Relaxed structures from a DFT study of these cases:
- a 2-atom Co cluster on bare β-Si3N4(0001)
- a single Co adatom on bare β-Si3N4(0001)
- a 3-atom Co cluster on bare β-Si3N4(0001)
- a 4-atom Co cluster on bare β-Si3N4(0001)
- a 5-atom Co cluster on bare β-Si3N4(0001)
- a 6-atom Co cluster on bare β-Si3N4(0001)

They can include metastable forms and reference structures, such as a clean host or a free molecule. Learned potentials proposed many of the starting structures, and made any amorphous part.

A slab (Co5H18N60Si45, net moment 7 μB), relaxed in PBEsol with the first 60 atoms held:
128
Lattice="13.1581 0 0 -6.5791 11.3953 0 0 0 25.8" pbc="T T F"
H 10.907 0.976 2
H 6.859 1.36 2
H 1.971 1.461 2
H 4.328 4.775 2
H 0.28 5.159 2
H 8.55 5.26 2
H -2.251 8.573 2
H 6.859 8.957 2
H 1.971 9.058 2
H 4.547 1.866 2.36
H -0.658 2.726 2.36
H 9.269 3.005 2.36
H -2.032 5.664 2.36
H 5.922 6.525 2.36
H 2.69 6.803 2.36
H 4.547 9.463 2.36
H -0.657 10.323 2.36
H -3.889 10.601 2.36
N 8.772 0 3.197
Si 10.487 0.212 3.197
Si 7.731 1.379 3.197
Si 1.52 2.207 3.197
N -0.204 2.392 3.197
N 4.609 2.426 3.197
N 8.752 2.779 3.197
N 2.193 3.798 3.197
Si 3.908 4.011 3.197
Si 1.152 5.177 3.197
Si 8.099 6.006 3.197
N -1.97 6.225 3.197
N 6.376 6.19 3.197
N 2.173 6.577 3.197
N -4.386 7.597 3.197
Si -2.672 7.809 3.197
Si 7.731 8.975 3.197
Si 1.52 9.804 3.197
N -0.204 9.989 3.197
N 4.609 10.023 3.197
N -4.406 10.375 3.197
N 4.386 0 4.649
N 10.985 1.02 4.649
N 1.97 1.372 4.649
N 6.782 1.406 4.649
Si 5.059 1.591 4.649
Si -1.152 2.42 4.649
Si 9.251 3.586 4.649
N -2.193 3.798 4.649
N 4.406 4.818 4.649
N 0.203 5.205 4.649
N 8.549 5.171 4.649
Si -1.52 5.39 4.649
Si 5.427 6.218 4.649
Si 2.672 7.384 4.649
N 4.386 7.597 4.649
N -2.173 8.617 4.649
N 1.97 8.969 4.649
N 6.782 9.003 4.649
Si 5.059 9.188 4.649
Si -1.152 10.017 4.649
Si -3.908 11.183 4.649
Si 10.503 0.195 6.094
Si 7.724 1.389 6.096
Si 1.476 2.2 6.087
N -0.251 2.367 6.125
N 4.637 2.419 6.101
N 8.726 2.816 6.12
N 2.156 3.794 6.133
Si 3.89 3.967 6.062
Si 1.162 5.209 6.114
Si 8.127 6.022 6.085
N -1.975 6.206 6.105
N 6.404 6.193 6.073
N 2.215 6.584 6.101
N -4.371 7.621 6.149
Si -2.644 7.808 6.121
Si 7.754 9.016 6.083
Si 1.484 9.789 6.119
N -0.231 10.006 6.105
N 4.648 10.003 6.13
N -4.415 10.434 6.132
N 2.199 11.38 6.168
N 4.34 4.863 7.43
Si 5.446 6.157 7.504
N 4.365 0.081 7.64
N 10.918 1.012 7.585
N 6.774 1.298 7.563
N 1.997 1.456 7.57
N 10.95 3.8 7.604
N 8.55 5.234 7.596
Si -1.518 5.373 7.593
N 0.26 5.407 7.606
Si 2.723 7.377 7.57
N -2.156 8.616 7.575
N 1.884 8.895 7.575
N 6.833 8.935 7.57
Si -1.203 10.104 7.577
Si 5.041 1.693 7.683
Si -1.167 2.407 7.666
Si 9.222 3.585 7.657
N 4.447 7.594 7.656
Si 5.117 9.219 7.658
Si -3.923 11.243 7.665
Co -0.143 7.684 8.321
Si 7.955 1.38 8.788
Si 1.384 2.488 8.793
Si 7.885 6.195 8.843
Si -5.16 9.046 8.817
Si 3.8 11.348 8.821
N -0.217 2.481 9.046
N 4.617 2.587 9.027
N 8.764 2.756 9.048
Si 3.929 4.087 8.956
N -1.89 6.289 8.978
N -0.231 9.858 8.956
N 6.245 6.167 9.072
N 2.509 6.519 9.088
N 4.606 9.965 9.073
N -4.344 10.408 9.072
Si 1.14 5.348 9.218
Si -2.541 7.87 9.225
Si 1.458 9.603 9.216
N 2.19 3.9 9.289
N 8.761 7.591 9.331
N 2.149 11.318 9.303
Co 4.352 6.447 9.597
Co -0.566 6.402 10.344
Co 1.41 7.564 10.278
Co -0.721 8.715 10.386

A slab (Co5H18N60Si45, net moment 7 μB), relaxed in rev-vdW-DF2 with the first 60 atoms held:
128
Lattice="13.1581 0 0 -6.5791 11.3953 0 0 0 25.8" pbc="T T F"
H 10.907 0.976 2
H 6.859 1.36 2
H 1.971 1.461 2
H 4.328 4.775 2
H 0.28 5.159 2
H 8.55 5.26 2
H -2.251 8.573 2
H 6.859 8.957 2
H 1.971 9.058 2
H 4.547 1.866 2.36
H -0.658 2.726 2.36
H 9.269 3.005 2.36
H -2.032 5.664 2.36
H 5.922 6.525 2.36
H 2.69 6.803 2.36
H 4.547 9.463 2.36
H -0.657 10.323 2.36
H -3.889 10.601 2.36
N 8.772 0 3.197
Si 10.487 0.212 3.197
Si 7.731 1.379 3.197
Si 1.52 2.207 3.197
N -0.204 2.392 3.197
N 4.609 2.426 3.197
N 8.752 2.779 3.197
N 2.193 3.798 3.197
Si 3.908 4.011 3.197
Si 1.152 5.177 3.197
Si 8.099 6.006 3.197
N -1.97 6.225 3.197
N 6.376 6.19 3.197
N 2.173 6.577 3.197
N -4.386 7.597 3.197
Si -2.672 7.809 3.197
Si 7.731 8.975 3.197
Si 1.52 9.804 3.197
N -0.204 9.989 3.197
N 4.609 10.023 3.197
N -4.406 10.375 3.197
N 4.386 0 4.649
N 10.985 1.02 4.649
N 1.97 1.372 4.649
N 6.782 1.406 4.649
Si 5.059 1.591 4.649
Si -1.152 2.42 4.649
Si 9.251 3.586 4.649
N -2.193 3.798 4.649
N 4.406 4.818 4.649
N 0.203 5.205 4.649
N 8.549 5.171 4.649
Si -1.52 5.39 4.649
Si 5.427 6.218 4.649
Si 2.672 7.384 4.649
N 4.386 7.597 4.649
N -2.173 8.617 4.649
N 1.97 8.969 4.649
N 6.782 9.003 4.649
Si 5.059 9.188 4.649
Si -1.152 10.017 4.649
Si -3.908 11.183 4.649
Si 10.503 0.194 6.099
Si 7.726 1.389 6.101
Si 1.477 2.2 6.092
N -0.251 2.368 6.131
N 4.64 2.418 6.109
N 8.727 2.818 6.126
N 2.158 3.795 6.135
Si 3.893 3.97 6.07
Si 1.159 5.209 6.122
Si 8.125 6.022 6.089
N -1.971 6.205 6.112
N 6.399 6.189 6.081
N 2.212 6.586 6.108
N -4.371 7.621 6.147
Si -2.642 7.808 6.126
Si 7.754 9.017 6.088
Si 1.484 9.786 6.126
N -0.233 10.003 6.112
N 4.649 10.002 6.135
N -4.414 10.434 6.137
N 2.198 11.378 6.166
N 4.34 4.853 7.455
Si 5.444 6.153 7.519
N 4.366 0.077 7.646
N 10.915 1.008 7.593
N 6.784 1.302 7.574
N 1.993 1.456 7.579
N 10.95 3.798 7.614
N 8.549 5.239 7.604
Si -1.52 5.373 7.606
N 0.26 5.393 7.621
Si 2.722 7.378 7.581
N -2.161 8.615 7.588
N 1.89 8.902 7.592
N 6.834 8.938 7.578
Si -1.202 10.1 7.59
Si 5.051 1.686 7.692
Si -1.17 2.401 7.675
Si 9.219 3.592 7.668
N 4.446 7.591 7.659
Si 5.118 9.217 7.664
Si -3.925 11.244 7.673
Co -0.143 7.684 8.346
Si 7.944 1.397 8.823
Si 1.378 2.459 8.828
Si 7.89 6.177 8.876
Si -5.184 9.056 8.85
Si 3.818 11.359 8.853
N 4.633 2.568 9.05
Si 3.934 4.061 8.98
N -1.897 6.288 8.995
N -0.228 9.863 8.974
N -0.226 2.464 9.065
N 8.757 2.774 9.069
N 6.247 6.163 9.085
N 2.491 6.519 9.101
N 4.612 9.963 9.086
N -4.351 10.413 9.086
Si 1.14 5.331 9.241
Si -2.556 7.867 9.245
Si 1.462 9.619 9.24
N 2.191 3.878 9.302
N 8.748 7.594 9.345
N 2.159 11.334 9.318
Co 4.342 6.439 9.657
Co 1.422 7.584 10.332
Co -0.57 6.377 10.39
Co -0.756 8.73 10.43

A slab (Co6H18N60Si45, net moment 14 μB), relaxed in r2SCAN+rVV10 with the first 60 atoms held:
129
Lattice="13.1581 0 0 -6.5791 11.3953 0 0 0 25.8" pbc="T T F"
H 10.907 0.976 2
H 6.859 1.36 2
H 1.971 1.461 2
H 4.328 4.775 2
H 0.28 5.159 2
H 8.55 5.26 2
H -2.251 8.573 2
H 6.859 8.957 2
H 1.971 9.058 2
H 4.547 1.866 2.36
H -0.658 2.726 2.36
H 9.269 3.005 2.36
H -2.032 5.664 2.36
H 5.922 6.525 2.36
H 2.69 6.803 2.36
H 4.547 9.463 2.36
H -0.657 10.323 2.36
H -3.889 10.601 2.36
N 8.772 0 3.197
Si 10.487 0.212 3.197
Si 7.731 1.379 3.197
Si 1.52 2.207 3.197
N -0.204 2.392 3.197
N 4.609 2.426 3.197
N 8.752 2.779 3.197
N 2.193 3.798 3.197
Si 3.908 4.011 3.197
Si 1.152 5.177 3.197
Si 8.099 6.006 3.197
N -1.97 6.225 3.197
N 6.376 6.19 3.197
N 2.173 6.577 3.197
N -4.386 7.597 3.197
Si -2.672 7.809 3.197
Si 7.731 8.975 3.197
Si 1.52 9.804 3.197
N -0.204 9.989 3.197
N 4.609 10.023 3.197
N -4.406 10.375 3.197
N 4.386 0 4.649
N 10.985 1.02 4.649
N 1.97 1.372 4.649
N 6.782 1.406 4.649
Si 5.059 1.591 4.649
Si -1.152 2.42 4.649
Si 9.251 3.586 4.649
N -2.193 3.798 4.649
N 4.406 4.818 4.649
N 0.203 5.205 4.649
N 8.549 5.171 4.649
Si -1.52 5.39 4.649
Si 5.427 6.218 4.649
Si 2.672 7.384 4.649
N 4.386 7.597 4.649
N -2.173 8.617 4.649
N 1.97 8.969 4.649
N 6.782 9.003 4.649
Si 5.059 9.188 4.649
Si -1.152 10.017 4.649
Si -3.908 11.183 4.649
Si 1.194 5.174 6.044
N 8.784 0.008 6.139
Si 10.523 0.182 6.115
Si 7.755 1.408 6.076
Si 1.5 2.202 6.107
N -0.225 2.38 6.099
N 4.678 2.422 6.12
N 8.744 2.832 6.125
N 2.217 3.78 6.096
Si 3.931 3.983 6.077
Si 8.061 6.025 6.072
N -1.975 6.242 6.068
N 6.33 6.153 6.125
N 2.146 6.615 6.117
N 8.751 7.612 6.121
Si -2.691 7.824 6.107
Si 7.719 9.006 6.122
Si 1.512 9.813 6.067
N -0.211 9.971 6.102
N 4.618 9.984 6.118
N -4.403 10.4 6.106
N 0.2 5.056 7.404
N 8.623 5.279 7.544
Si -1.492 5.397 7.473
N 4.408 0.019 7.56
N 10.981 1.015 7.561
N 6.853 1.344 7.569
N 1.931 1.399 7.573
Si 5.115 1.596 7.641
Si -1.186 2.424 7.551
Si 9.209 3.653 7.64
N -2.208 3.824 7.63
N 4.288 4.818 7.57
N -2.193 8.597 7.575
N 2.016 9.037 7.556
N 6.786 8.95 7.577
Si 5.044 9.113 7.606
Si -1.185 10.013 7.567
Si -3.888 11.221 7.574
Si 5.393 6.179 7.661
Si 2.574 7.364 7.668
N 4.307 7.539 7.672
Si 8.01 1.5 8.808
Si 3.811 3.721 8.78
Si 7.947 6.247 8.781
Si 1.457 10.073 8.759
Si 1.094 5.05 8.912
N 4.661 2.385 9.046
N -0.283 2.585 9.03
N -1.839 6.17 8.99
N 6.36 6.178 9.029
N 1.764 6.623 9.008
N 4.58 9.98 8.994
N -0.173 10.117 8.988
N -4.34 10.377 8.971
Si 10.687 0.219 9.12
Si 1.415 2.088 9.121
N 8.775 2.886 9.069
Si -2.565 7.769 9.124
Si 7.718 9.076 9.104
N 8.849 0.072 9.289
N 2.179 3.726 9.254
N -4.345 7.617 9.287
Co -0.132 6.909 9.607
Co -1.068 4.356 9.662
Co 1.32 0.004 10.247
Co 12.465 1.178 10.33
Co -0.934 8.952 10.256
Co 5.946 10.189 10.272

A slab (Co6H18N60Si45, net moment 12 μB), relaxed in r2SCAN+rVV10 with the first 60 atoms held:
129
Lattice="13.1581 0 0 -6.5791 11.3953 0 0 0 25.8" pbc="T T F"
H 10.907 0.976 2
H 6.859 1.36 2
H 1.971 1.461 2
H 4.328 4.775 2
H 0.28 5.159 2
H 8.55 5.26 2
H -2.251 8.573 2
H 6.859 8.957 2
H 1.971 9.058 2
H 4.547 1.866 2.36
H -0.658 2.726 2.36
H 9.269 3.005 2.36
H -2.032 5.664 2.36
H 5.922 6.525 2.36
H 2.69 6.803 2.36
H 4.547 9.463 2.36
H -0.657 10.323 2.36
H -3.889 10.601 2.36
N 8.772 0 3.197
Si 10.487 0.212 3.197
Si 7.731 1.379 3.197
Si 1.52 2.207 3.197
N -0.204 2.392 3.197
N 4.609 2.426 3.197
N 8.752 2.779 3.197
N 2.193 3.798 3.197
Si 3.908 4.011 3.197
Si 1.152 5.177 3.197
Si 8.099 6.006 3.197
N -1.97 6.225 3.197
N 6.376 6.19 3.197
N 2.173 6.577 3.197
N -4.386 7.597 3.197
Si -2.672 7.809 3.197
Si 7.731 8.975 3.197
Si 1.52 9.804 3.197
N -0.204 9.989 3.197
N 4.609 10.023 3.197
N -4.406 10.375 3.197
N 4.386 0 4.649
N 10.985 1.02 4.649
N 1.97 1.372 4.649
N 6.782 1.406 4.649
Si 5.059 1.591 4.649
Si -1.152 2.42 4.649
Si 9.251 3.586 4.649
N -2.193 3.798 4.649
N 4.406 4.818 4.649
N 0.203 5.205 4.649
N 8.549 5.171 4.649
Si -1.52 5.39 4.649
Si 5.427 6.218 4.649
Si 2.672 7.384 4.649
N 4.386 7.597 4.649
N -2.173 8.617 4.649
N 1.97 8.969 4.649
N 6.782 9.003 4.649
Si 5.059 9.188 4.649
Si -1.152 10.017 4.649
Si -3.908 11.183 4.649
Si 10.48 0.17 6.069
Si 7.743 1.398 6.107
Si 1.534 2.227 6.074
N -0.186 2.389 6.077
N 4.606 2.408 6.1
N 8.785 2.777 6.079
N 2.201 3.823 6.138
Si 3.933 4.007 6.121
Si 1.179 5.222 6.075
Si 8.058 5.991 6.106
N -1.929 6.212 6.125
N 6.346 6.199 6.106
N 2.171 6.63 6.125
N 8.777 7.582 6.146
Si -2.663 7.787 6.073
Si 7.73 8.989 6.084
Si 1.484 9.8 6.079
N -0.244 9.966 6.117
N 4.635 10.01 6.098
N -4.429 10.414 6.116
N 2.167 11.388 6.121
N 10.935 1.041 7.453
Si -1.147 2.353 7.513
Si 9.31 3.569 7.529
N 8.489 5.099 7.535
N 6.783 8.909 7.544
N 1.964 1.446 7.584
Si 5.061 1.564 7.582
N 6.829 1.552 7.587
N -2.134 3.797 7.595
N 4.409 4.816 7.573
N 0.251 5.166 7.566
Si -1.462 5.392 7.615
Si 5.39 6.277 7.595
N 4.383 7.654 7.641
N -2.225 8.596 7.557
N 2.001 9.041 7.552
Si -1.165 10.004 7.647
Si -3.938 11.202 7.646
N -2.211 11.389 7.595
Si 2.671 7.443 7.654
Si 5.049 9.268 7.669
Co 6.445 3.871 8.342
Si 1.297 2.409 8.818
Si 1.421 5.259 8.806
Si -2.802 7.604 8.79
Si 7.93 9.024 8.78
Si 1.369 10.032 8.788
Si 10.509 0.235 8.967
N 4.698 2.486 8.951
N 9.043 2.662 8.966
N 6.393 6.011 8.956
N -2.022 6.173 9.048
N -0.227 10.008 9.025
N 4.645 10.15 9.013
N -4.407 10.383 9.031
N -0.33 2.401 9.052
N 2.214 6.623 9.051
Si 7.742 1.498 9.173
Si 4.027 4.04 9.214
Si 8.087 5.801 9.168
N 8.761 0.038 9.256
N 2.171 3.798 9.295
N 8.721 7.569 9.252
Co 10.88 2.719 9.714
Co 8.091 3.728 10.292
Co 10.024 5.096 10.301
Co 6.033 2.542 10.379
Co 5.804 4.91 10.441

A slab (Co6H18N60Si45, net moment 14 μB), relaxed in PBEsol with the first 60 atoms held:
129
Lattice="13.1581 0 0 -6.5791 11.3953 0 0 0 25.8" pbc="T T F"
H 10.907 0.976 2
H 6.859 1.36 2
H 1.971 1.461 2
H 4.328 4.775 2
H 0.28 5.159 2
H 8.55 5.26 2
H -2.251 8.573 2
H 6.859 8.957 2
H 1.971 9.058 2
H 4.547 1.866 2.36
H -0.658 2.726 2.36
H 9.269 3.005 2.36
H -2.032 5.664 2.36
H 5.922 6.525 2.36
H 2.69 6.803 2.36
H 4.547 9.463 2.36
H -0.657 10.323 2.36
H -3.889 10.601 2.36
N 8.772 0 3.197
Si 10.487 0.212 3.197
Si 7.731 1.379 3.197
Si 1.52 2.207 3.197
N -0.204 2.392 3.197
N 4.609 2.426 3.197
N 8.752 2.779 3.197
N 2.193 3.798 3.197
Si 3.908 4.011 3.197
Si 1.152 5.177 3.197
Si 8.099 6.006 3.197
N -1.97 6.225 3.197
N 6.376 6.19 3.197
N 2.173 6.577 3.197
N -4.386 7.597 3.197
Si -2.672 7.809 3.197
Si 7.731 8.975 3.197
Si 1.52 9.804 3.197
N -0.204 9.989 3.197
N 4.609 10.023 3.197
N -4.406 10.375 3.197
N 4.386 0 4.649
N 10.985 1.02 4.649
N 1.97 1.372 4.649
N 6.782 1.406 4.649
Si 5.059 1.591 4.649
Si -1.152 2.42 4.649
Si 9.251 3.586 4.649
N -2.193 3.798 4.649
N 4.406 4.818 4.649
N 0.203 5.205 4.649
N 8.549 5.171 4.649
Si -1.52 5.39 4.649
Si 5.427 6.218 4.649
Si 2.672 7.384 4.649
N 4.386 7.597 4.649
N -2.173 8.617 4.649
N 1.97 8.969 4.649
N 6.782 9.003 4.649
Si 5.059 9.188 4.649
Si -1.152 10.017 4.649
Si -3.908 11.183 4.649
Si 1.2 5.17 6.038
Si 10.527 0.188 6.125
Si 7.752 1.403 6.086
Si 1.504 2.2 6.115
N -0.225 2.381 6.105
N 4.684 2.421 6.129
N 8.742 2.834 6.136
N 2.223 3.777 6.101
Si 3.938 3.985 6.086
Si 8.061 6.022 6.079
N -1.98 6.246 6.07
N 6.326 6.151 6.133
N 2.147 6.614 6.12
N 8.744 7.611 6.127
Si -2.699 7.83 6.111
Si 7.711 9.006 6.132
Si 1.517 9.81 6.077
N -0.21 9.968 6.112
N 4.616 9.983 6.124
N -4.404 10.399 6.113
N 8.787 0.008 6.153
N 0.193 5.033 7.385
Si -1.493 5.401 7.477
N 4.41 0.012 7.581
N 10.986 1.023 7.575
N 6.85 1.323 7.584
N 1.93 1.402 7.588
Si -1.177 2.434 7.567
N 4.282 4.825 7.584
N 8.631 5.287 7.557
N -2.208 8.6 7.582
N 6.777 8.947 7.59
N 2.032 9.032 7.563
Si 5.033 9.114 7.619
Si -1.179 10.003 7.587
Si -3.892 11.219 7.586
Si 5.11 1.595 7.657
Si 9.196 3.65 7.661
N 10.944 3.829 7.665
Si 5.399 6.183 7.677
Si 2.564 7.349 7.679
N 4.298 7.535 7.695
Si 8.016 1.492 8.822
Si 3.803 3.713 8.789
Si 7.949 6.272 8.79
Si 1.482 10.067 8.779
Si 1.055 5.003 8.908
N -1.828 6.164 9.012
N 1.697 6.62 9.009
N 4.582 9.982 9.018
N -0.165 10.07 9.021
N -4.363 10.396 8.995
N 4.664 2.378 9.074
N -0.281 2.636 9.056
N 8.764 2.893 9.1
N 6.358 6.19 9.057
Si -2.559 7.791 9.143
Si 7.681 9.09 9.137
Si 10.706 0.238 9.15
Si 1.417 2.067 9.158
N 8.862 0.074 9.326
N 2.175 3.719 9.29
N -4.345 7.639 9.32
Co -0.139 6.872 9.589
Co -1.067 4.376 9.652
Co -0.845 8.836 10.211
Co 1.298 0.009 10.257
Co -0.673 1.182 10.306
Co 5.938 10.254 10.277

A slab (Co6H18N60Si45, net moment 14 μB), relaxed in rev-vdW-DF2 with the first 60 atoms held:
129
Lattice="13.1581 0 0 -6.5791 11.3953 0 0 0 25.8" pbc="T T F"
H 10.907 0.976 2
H 6.859 1.36 2
H 1.971 1.461 2
H 4.328 4.775 2
H 0.28 5.159 2
H 8.55 5.26 2
H -2.251 8.573 2
H 6.859 8.957 2
H 1.971 9.058 2
H 4.547 1.866 2.36
H -0.658 2.726 2.36
H 9.269 3.005 2.36
H -2.032 5.664 2.36
H 5.922 6.525 2.36
H 2.69 6.803 2.36
H 4.547 9.463 2.36
H -0.657 10.323 2.36
H -3.889 10.601 2.36
N 8.772 0 3.197
Si 10.487 0.212 3.197
Si 7.731 1.379 3.197
Si 1.52 2.207 3.197
N -0.204 2.392 3.197
N 4.609 2.426 3.197
N 8.752 2.779 3.197
N 2.193 3.798 3.197
Si 3.908 4.011 3.197
Si 1.152 5.177 3.197
Si 8.099 6.006 3.197
N -1.97 6.225 3.197
N 6.376 6.19 3.197
N 2.173 6.577 3.197
N -4.386 7.597 3.197
Si -2.672 7.809 3.197
Si 7.731 8.975 3.197
Si 1.52 9.804 3.197
N -0.204 9.989 3.197
N 4.609 10.023 3.197
N -4.406 10.375 3.197
N 4.386 0 4.649
N 10.985 1.02 4.649
N 1.97 1.372 4.649
N 6.782 1.406 4.649
Si 5.059 1.591 4.649
Si -1.152 2.42 4.649
Si 9.251 3.586 4.649
N -2.193 3.798 4.649
N 4.406 4.818 4.649
N 0.203 5.205 4.649
N 8.549 5.171 4.649
Si -1.52 5.39 4.649
Si 5.427 6.218 4.649
Si 2.672 7.384 4.649
N 4.386 7.597 4.649
N -2.173 8.617 4.649
N 1.97 8.969 4.649
N 6.782 9.003 4.649
Si 5.059 9.188 4.649
Si -1.152 10.017 4.649
Si -3.908 11.183 4.649
Si 1.194 5.172 6.048
Si 10.529 0.189 6.131
Si 7.752 1.405 6.091
Si 1.503 2.196 6.122
N -0.227 2.379 6.111
N 4.682 2.419 6.134
N 8.743 2.835 6.14
N 2.22 3.778 6.105
Si 3.935 3.984 6.091
Si 8.062 6.022 6.085
N -1.975 6.243 6.078
N 6.326 6.151 6.138
N 2.145 6.617 6.128
N 8.746 7.612 6.131
Si -2.694 7.828 6.118
Si 7.71 9.008 6.137
Si 1.517 9.81 6.082
N -0.211 9.966 6.117
N 4.619 9.983 6.13
N -4.405 10.402 6.118
N 8.789 0.009 6.152
N 0.199 5.041 7.41
Si -1.49 5.403 7.493
N 4.408 0.011 7.59
N 10.987 1.019 7.589
N 6.852 1.33 7.591
N 1.928 1.4 7.601
Si -1.174 2.43 7.58
N 4.286 4.819 7.592
N 8.625 5.284 7.567
N -2.206 8.595 7.597
N 2.026 9.036 7.576
N 6.78 8.95 7.601
Si 5.036 9.12 7.631
Si -1.179 10.001 7.597
Si -3.895 11.215 7.599
Si 5.113 1.594 7.665
Si 9.198 3.65 7.668
N -2.211 3.829 7.672
Si 5.397 6.179 7.685
Si 2.567 7.356 7.689
N 4.302 7.537 7.699
Si 3.825 3.726 8.824
Si 7.946 6.243 8.824
Si 1.477 10.055 8.811
Si 7.995 1.5 8.855
Si 1.073 5.019 8.929
N -1.823 6.172 9.029
N 1.721 6.626 9.034
N 4.582 9.98 9.037
N -0.171 10.07 9.038
N -4.36 10.39 9.014
N 4.672 2.376 9.09
N -0.276 2.62 9.073
N 8.766 2.894 9.114
N 6.35 6.177 9.075
Si 10.698 0.235 9.17
Si 1.424 2.07 9.176
Si -2.567 7.789 9.164
Si 7.684 9.082 9.155
N 8.85 0.075 9.339
N 2.186 3.725 9.302
N -4.351 7.624 9.333
Co -1.063 4.37 9.712
Co -0.131 6.884 9.664
Co 1.32 0.016 10.31
Co -0.878 8.864 10.276
Co 5.943 10.219 10.33
Co 12.464 1.181 10.362

A slab (Co6H18N60Si45, net moment 12 μB), relaxed in PBEsol with the first 60 atoms held:
129
Lattice="13.1581 0 0 -6.5791 11.3953 0 0 0 25.8" pbc="T T F"
H 10.907 0.976 2
H 6.859 1.36 2
H 1.971 1.461 2
H 4.328 4.775 2
H 0.28 5.159 2
H 8.55 5.26 2
H -2.251 8.573 2
H 6.859 8.957 2
H 1.971 9.058 2
H 4.547 1.866 2.36
H -0.658 2.726 2.36
H 9.269 3.005 2.36
H -2.032 5.664 2.36
H 5.922 6.525 2.36
H 2.69 6.803 2.36
H 4.547 9.463 2.36
H -0.657 10.323 2.36
H -3.889 10.601 2.36
N 8.772 0 3.197
Si 10.487 0.212 3.197
Si 7.731 1.379 3.197
Si 1.52 2.207 3.197
N -0.204 2.392 3.197
N 4.609 2.426 3.197
N 8.752 2.779 3.197
N 2.193 3.798 3.197
Si 3.908 4.011 3.197
Si 1.152 5.177 3.197
Si 8.099 6.006 3.197
N -1.97 6.225 3.197
N 6.376 6.19 3.197
N 2.173 6.577 3.197
N -4.386 7.597 3.197
Si -2.672 7.809 3.197
Si 7.731 8.975 3.197
Si 1.52 9.804 3.197
N -0.204 9.989 3.197
N 4.609 10.023 3.197
N -4.406 10.375 3.197
N 4.386 0 4.649
N 10.985 1.02 4.649
N 1.97 1.372 4.649
N 6.782 1.406 4.649
Si 5.059 1.591 4.649
Si -1.152 2.42 4.649
Si 9.251 3.586 4.649
N -2.193 3.798 4.649
N 4.406 4.818 4.649
N 0.203 5.205 4.649
N 8.549 5.171 4.649
Si -1.52 5.39 4.649
Si 5.427 6.218 4.649
Si 2.672 7.384 4.649
N 4.386 7.597 4.649
N -2.173 8.617 4.649
N 1.97 8.969 4.649
N 6.782 9.003 4.649
Si 5.059 9.188 4.649
Si -1.152 10.017 4.649
Si -3.908 11.183 4.649
Si 10.473 0.168 6.068
Si 7.74 1.4 6.112
Si 1.546 2.226 6.086
N -0.177 2.395 6.077
N 4.597 2.405 6.105
N 8.792 2.772 6.084
Si 3.938 4.012 6.129
Si 1.175 5.223 6.086
Si 8.06 5.993 6.108
N -1.932 6.209 6.134
N 6.347 6.212 6.109
N 2.173 6.633 6.135
Si -2.66 7.793 6.088
Si 7.723 8.99 6.096
Si 1.484 9.793 6.089
N -0.245 9.962 6.124
N 4.63 10.008 6.102
N -4.428 10.412 6.122
N 2.159 11.386 6.134
N 2.206 3.828 6.159
N -4.38 7.586 6.166
N 10.933 1.049 7.441
Si -1.134 2.349 7.515
Si 9.297 3.567 7.544
N 8.474 5.093 7.533
N 1.963 1.437 7.599
Si 5.062 1.57 7.59
N 6.832 1.587 7.598
N -2.133 3.792 7.619
N 4.436 4.806 7.59
N 0.248 5.168 7.584
Si -1.469 5.398 7.632
Si 5.403 6.286 7.606
N -2.208 8.588 7.583
N 6.768 8.911 7.558
N 2.009 9.044 7.568
N -2.207 11.389 7.602
Si 2.673 7.438 7.671
N 4.386 7.66 7.665
Si 5.031 9.289 7.689
Si -1.153 10.006 7.663
Si -3.935 11.191 7.656
Co 6.447 3.882 8.338
Si 1.437 5.244 8.819
Si -2.815 7.607 8.828
Si 7.928 9.011 8.791
Si 1.391 10.066 8.799
Si 1.303 2.399 8.853
Si 10.51 0.299 8.987
N 4.703 2.474 8.983
N 9.06 2.675 9.011
N 6.402 5.985 8.974
N -0.212 10.048 9.047
N 4.615 10.183 9.032
N -0.338 2.399 9.08
N -2.058 6.147 9.081
N 2.236 6.614 9.08
N -4.382 10.362 9.052
Si 7.716 1.527 9.206
Si 4.057 4.052 9.243
Si 8.113 5.774 9.192
N 8.764 0.081 9.299
N 2.193 3.791 9.333
N 8.701 7.55 9.29
Co 10.912 2.716 9.609
Co 10.039 4.966 10.202
Co 8.049 3.735 10.27
Co 6.01 2.551 10.375
Co 5.883 4.86 10.427
